Computed properties of Sr2SiPtO6 (I4/m)

This crystal was built from Sr2TiPtO6 (I4/m; itself a constructed crystal) by replacing Ti by Si.

We optimised the atoms and lattice with plane-wave HSE06 in VASP, keeping the symmetry. For comparison we relaxed it with r2SCAN (VASP) and the machine-learned potential SevenNet-l3i5+D3(BJ).

Computing times, on virtual CPUs of a shared AMD EPYC server
Method | k-points | One run
HSE06 (VASP) | 3×3×3 | 6.6 min on 12 CPUs
r2SCAN (VASP) | 6×6×6 | 3.9 min on 1 CPU
N12-SX (VASP) | 4×4×4 | 17 min on 16 CPUs
SevenNet-l3i5+D3(BJ) | n/a | 1.1 s on 1 CPU
One run is the wall time to compute the 10-atom cell from scratch, at fixed geometry with those k-points, plus any analysis of its bands, orbitals and charges, which differs between methods. Semilocal runs correct the energies, forces and stresses of HSE06 (VASP) for a coarse k-mesh, and a single run's time leaves them out.

A machine-learned potential finds that this structure, once disturbed, distorts and gains at least 42 meV per atom. Spin-orbit coupling is left out of the properties listed below, though the crystal holds Pt. The HSE06 k-mesh is coarse, which can put its gap about 0.05 eV off.

The crystal is tetragonal (I4/m). Its primitive cell in extended XYZ format, in Å:
10
Lattice="2.6591 -2.6591 -3.8934 -2.6591 2.6591 -3.8934 2.6591 2.6591 3.8934" pbc="T T T"
O 0 0 -5.759
O 0 0 -2.028
O 1.213 1.614 0
O 1.446 1.046 -3.893
O 3.705 1.213 0
O -1.046 1.446 -3.893
Si 0 0 -3.893
Sr 2.659 0 -1.947
Sr 0 2.659 -1.947
Pt 0 0 0

At 0 K, PBEsol in the program VASP finds no imaginary vibration at the zone centre.

Property | HSE06 | r2SCAN | SevenNet-l3i5+D3(BJ)
Band gap (eV) | 1.96 | 0.75 | n/a
Formation energy (eV/atom) | −2.165 | −2.332 | −2.174
Volume per atom (Å³) | 11.01 | 11.18 | 11.28
Bulk modulus (GPa) | n/a | n/a | 183
Harmonic-mean electron mass (m_e) | n/a | 0.817 | n/a
Shear modulus (GPa) | n/a | n/a | 50

In HSE06 the gap is direct. N12 in the program VASP disagrees on the shear modulus, giving 75 GPa. PBEsol in the program Quantum ESPRESSO disagrees on the shear modulus, giving 70 GPa.